Relaxed structures: GeAlAsSe

Films of GeAlAsSe with (110) faces were cut to different thicknesses. Each has the bulk's composition, and bare surfaces. Indices refer to the conventional cell of the ordered crystal (P4/mmm). The in-plane lattice was held at the bulk's, and all atoms relaxed.

GeAlAsSe (P4/mmm), relaxed in PBE (GPAW):
{"group": "P4/mmm", "cell": {"a": 3.863, "c": 5.438}, "sites": [["Al", "1a", 0, 0, 0], ["As", "1c", 0.5, 0.5, 0], ["Ge", "1d", 0.5, 0.5, 0.5], ["Se", "1b", 0, 0, 0.5]]}

The (110) surface of GeAlAsSe (P4/mmm), 8.2 Å film, relaxed in PBE (GPAW):
12
Lattice="5.4376 0 0 0 5.4628 0 0 0 18.4779" pbc="T T F"
Se 2.719 2.731 6.422
As 0 0 6.599
Ge 2.719 0 6.559
Al 0 2.731 6.71
Al 0 0 9.239
Se 2.719 0 9.239
As 0 2.731 9.239
Ge 2.719 2.731 9.239
Al 0 2.731 11.768
As 0 0 11.879
Ge 2.719 0 11.919
Se 2.719 2.731 12.055

The (110) surface of GeAlAsSe (P4/mmm), 11.0 Å film, relaxed in PBE (GPAW):
16
Lattice="5.4376 0 0 0 5.4628 0 0 0 21.2168" pbc="T T F"
As 0 0 6.443
Se 2.719 2.731 6.414
Ge 2.719 0 6.578
Al 0 2.731 6.829
Al 0 0 9.028
Ge 2.719 2.731 9.065
Se 2.719 0 9.163
As 0 2.731 9.382
As 0 0 11.834
Se 2.719 2.731 12.054
Ge 2.719 0 12.152
Al 0 2.731 12.188
Al 0 0 14.388
Ge 2.719 2.731 14.639
Se 2.719 0 14.803
As 0 2.731 14.774

The (110) surface of GeAlAsSe (P4/mmm), 13.7 Å film, relaxed in PBE (GPAW):
20
Lattice="5.4376 0 0 0 5.4628 0 0 0 23.9557" pbc="T T F"
Se 2.719 2.731 6.411
As 0 0 6.566
Ge 2.719 0 6.58
Al 0 2.731 6.799
Ge 2.719 2.731 9.138
Al 0 0 9.182
Se 2.719 0 9.196
As 0 2.731 9.33
As 0 0 11.978
Ge 2.719 0 11.978
Al 0 2.731 11.978
Se 2.719 2.731 11.978
As 0 2.731 14.626
Al 0 0 14.774
Se 2.719 0 14.76
Ge 2.719 2.731 14.817
Al 0 2.731 17.157
As 0 0 17.39
Ge 2.719 0 17.376
Se 2.719 2.731 17.545

The (110) surface of GeAlAsSe (P4/mmm), 16.4 Å film, relaxed in PBE (GPAW):
24
Lattice="5.4376 0 0 0 5.4628 0 0 0 26.6946" pbc="T T F"
Se 2.719 2.731 6.378
As 0 0 6.638
Ge 2.719 0 6.589
Al 0 2.731 6.824
Ge 2.719 2.731 9.058
Al 0 0 9.228
Se 2.719 0 9.184
As 0 2.731 9.351
As 0 0 11.945
Se 2.719 2.731 11.982
Ge 2.719 0 12.066
Al 0 2.731 12.076
Al 0 0 14.619
Ge 2.719 2.731 14.629
Se 2.719 0 14.712
As 0 2.731 14.749
As 0 0 17.344
Al 0 2.731 17.467
Se 2.719 2.731 17.511
Ge 2.719 0 17.636
Al 0 0 19.87
As 0 2.731 20.056
Ge 2.719 2.731 20.105
Se 2.719 0 20.317
